Relaxed structures from a DFT study of the aqueous cleavage of the Ti-O bond of Ti(OH)3-OTi(OH)3 (a cluster model of TiO2) by H2SO4; 3 further explicit waters, its parts already together

They can include metastable forms and fragments. Learned potentials proposed many of the starting structures.

The reactants' complex (14 H, 14 O, 1 S and 2 Ti atoms, singlet), relaxed in B3LYP-D4 in a continuum of water:
31
pbc="F F F"
O -2.173 -2.029 -0.41
Ti -2.089 -0.28 -0.823
O -3.543 0.135 -1.843
O -2.039 0.684 0.754
O -0.539 0.088 -1.685
Ti 1.257 0.326 -1.656
O 0.993 2.397 -1.347
O 2.279 0.618 -3.128
O 2.176 0.246 -0.123
O 0.637 1.149 3.007
S 0.385 -0.291 3.078
O 1.063 -0.997 1.97
O -1.167 -0.511 2.869
O 0.657 -0.883 4.371
O -0.266 2.747 0.948
O 1.389 -1.774 -1.943
O 0.307 -2.924 0.201
H -1.328 -2.491 -0.16
H -3.787 1.033 -2.12
H -1.562 1.552 0.761
H 0.527 2.607 -0.482
H 1.936 0.584 -4.037
H 1.786 -0.161 0.697
H -1.514 -0.052 2.022
H 0.519 2.88 -2.045
H 0.155 2.267 1.701
H -0.463 3.64 1.268
H 1.015 -2.295 -1.172
H 2.287 -2.111 -2.092
H 0.568 -2.33 0.945
H 0.536 -3.825 0.473

The products' complex (14 H, 14 O, 1 S and 2 Ti atoms, singlet), relaxed in B3LYP-D4 in a continuum of water:
31
pbc="F F F"
O 3.555 2.528 -0.896
Ti 1.997 1.659 -0.538
O 0.52 2.73 -0.878
O 1.871 1.125 1.154
O 1.839 0.198 -1.642
Ti -1.691 -0.673 -0.796
O -1.642 1.308 -0.322
O -3.218 -0.947 -1.281
O -0.636 -0.023 -2.455
O -1.673 -1.151 1.081
S -0.738 -1.32 2.297
O -0.948 -2.66 2.821
O 0.653 -1.139 1.808
O -1.096 -0.26 3.246
O -2.22 1.983 2.136
O -0.781 -2.487 -1.273
O 1.685 -2.228 -0.443
H 0.35 0.092 -2.263
H 0.492 3.345 -1.629
H 1.378 0.312 1.461
H -1.916 1.591 0.608
H -1.863 1.199 2.619
H -0.717 -0.552 -3.266
H 4.135 2.912 -0.217
H -0.861 1.877 -0.585
H 1.925 -0.71 -1.249
H -3.171 1.99 2.324
H -1.198 -3.284 -0.906
H 0.195 -2.529 -1.032
H 2.35 -2.928 -0.357
H 1.425 -1.956 0.472

An intermediate (14 H, 14 O, 1 S and 2 Ti atoms, singlet), relaxed in B3LYP-D4 in a continuum of water:
31
pbc="F F F"
O 2.662 -1.782 0.977
Ti 1.019 -2.523 0.698
O -0.011 -2.208 2.123
O 1.065 -4.265 0.247
O 0.24 -1.472 -0.678
Ti 0.509 0.469 -1.243
O 2.192 0.235 -1.847
O -0.409 0.275 -2.786
O 1.48 0.753 0.716
O -1.102 0.914 -0.177
S -1.801 0.823 1.178
O -0.777 0.402 2.17
O -2.865 -0.178 1.058
O -2.315 2.161 1.487
O -0.769 4.05 0.166
O 0.701 2.54 -1.379
O -2.274 -2.096 -0.866
H 2.159 0.069 0.894
H -0.351 -1.284 2.271
H 0.527 -4.976 0.633
H -2.612 -1.438 -0.215
H -1.376 0.295 -2.869
H 0.816 0.672 1.442
H 3.491 -2.133 0.61
H 3.045 0.292 -1.389
H -0.243 4.543 0.815
H -1.341 3.448 0.697
H 1.603 2.895 -1.408
H 0.156 3.133 -0.763
H -2.694 -1.863 -1.708
H -0.726 -1.751 -0.853
